Relaxed crystal structures

CuCr2Se3Br (R-3m), relaxed in r2SCAN:
{"group": "R-3m", "cell": {"a": 7.454, "c": 18.319}, "sites": [["Cu", "6c", 0, 0, 0.0957], ["Cr", "3b", 0, 0, 0.5], ["Cr", "9e", 0.5, 0, 0], ["Br", "6c", 0, 0, 0.2543], ["Se", "18h", 0.1797, -0.1797, 0.0793]]}

MnCrO3(OH) (Pm), relaxed in r2SCAN:
{"group": "Pm", "cell": {"a": 4.697, "b": 2.867, "c": 4.358, "beta": 91.86}, "sites": [["Mn", "1a", 0, 0, 0], ["Cr", "1b", 0.5174, 0.5, 0.4806], ["O", "1a", 0.3532, 0, 0.7469], ["O", "1a", 0.6726, 0, 0.2392], ["O", "1b", 0.171, 0.5, 0.2189], ["O", "1b", 0.8465, 0.5, 0.7677], ["H", "1a", 0.4838, 0, 0.936]]}

BaCr2Te4 (C2/m), relaxed in r2SCAN:
{"group": "I2/m", "cell": {"a": 6.982, "b": 4.171, "c": 15.898, "beta": 89.19}, "sites": [["Ba", "2a", 0, 0, 0], ["Cr", "4i", 1.0066, 0, 0.251], ["Te", "4i", 0.3409, 0, 0.1575], ["Te", "4i", 0.6625, 0, 0.3417]]}

AgCr2Te3I (R-3m), relaxed in r2SCAN:
{"group": "R-3m", "cell": {"a": 8.265, "c": 20.014}, "sites": [["Ag", "6c", 0, 0, 0.1053], ["Cr", "3b", 0, 0, 0.5], ["Cr", "9e", 0.5, 0, 0], ["I", "6c", 0, 0, 0.2567], ["Te", "18h", 0.1854, -0.1854, 0.0787]]}

AgCr2Te3I (Ima2), relaxed in r2SCAN:
{"group": "Ima2", "cell": {"a": 8.265, "b": 11.625, "c": 8.223}, "sites": [["Ag", "4b", 0.25, 0.1434, 0.98], ["Cr", "4a", 0, 0, 0.5157], ["Cr", "4b", 0.25, 0.7482, 0.2623], ["Te", "8c", 0.9713, 0.2641, 0.0124], ["I", "4b", 0.25, 0.9954, 0.2738], ["Te", "4b", 0.25, 0.9859, 0.7338]]}

CuCr2Se3Br (Ima2), relaxed in r2SCAN:
{"group": "Ima2", "cell": {"a": 7.438, "b": 10.506, "c": 7.462}, "sites": [["Cu", "4b", 0.25, 0.1456, 0.972], ["Cr", "4a", 0, 0, 0.5167], ["Cr", "4b", 0.25, 0.7461, 0.2595], ["Se", "8c", 0.9806, 0.2599, 0.0082], ["Br", "4b", 0.25, 0.9984, 0.264], ["Se", "4b", 0.25, 0.9921, 0.7406]]}

CuCr2Te3I (Ima2), relaxed in r2SCAN:
{"group": "Ima2", "cell": {"a": 8.02, "b": 11.338, "c": 8.056}, "sites": [["Cu", "4b", 0.25, 0.1392, 0.985], ["Cr", "4a", 0, 0, 0.516], ["Cr", "4b", 0.25, 0.7474, 0.2607], ["Te", "8c", 0.9826, 0.2586, 0.0102], ["I", "4b", 0.25, 0.999, 0.2643], ["Te", "4b", 0.25, 0.9922, 0.744]]}

AgCr2Se3Br (Ima2), relaxed in r2SCAN:
{"group": "Ima2", "cell": {"a": 7.711, "b": 10.803, "c": 7.601}, "sites": [["Ag", "4b", 0.25, 0.1494, 0.975], ["Cr", "4a", 0, 0, 0.5187], ["Cr", "4b", 0.25, 0.7462, 0.262], ["Se", "8c", 0.9677, 0.2663, 0.0122], ["Br", "4b", 0.25, 0.9946, 0.276], ["Se", "4b", 0.25, 0.9857, 0.7323]]}

AgCr2Se3Cl (Ima2), relaxed in r2SCAN:
{"group": "Ima2", "cell": {"a": 7.626, "b": 10.646, "c": 7.561}, "sites": [["Ag", "4b", 0.25, 0.1364, 0.975], ["Cr", "4a", 0, 0, 0.498], ["Cr", "4b", 0.25, 0.7484, 0.245], ["Se", "8c", 0.9703, 0.2632, -0.0045], ["Cl", "4b", 0.25, 0.9895, 0.2714], ["Se", "4b", 0.25, 0.9851, 0.7141]]}
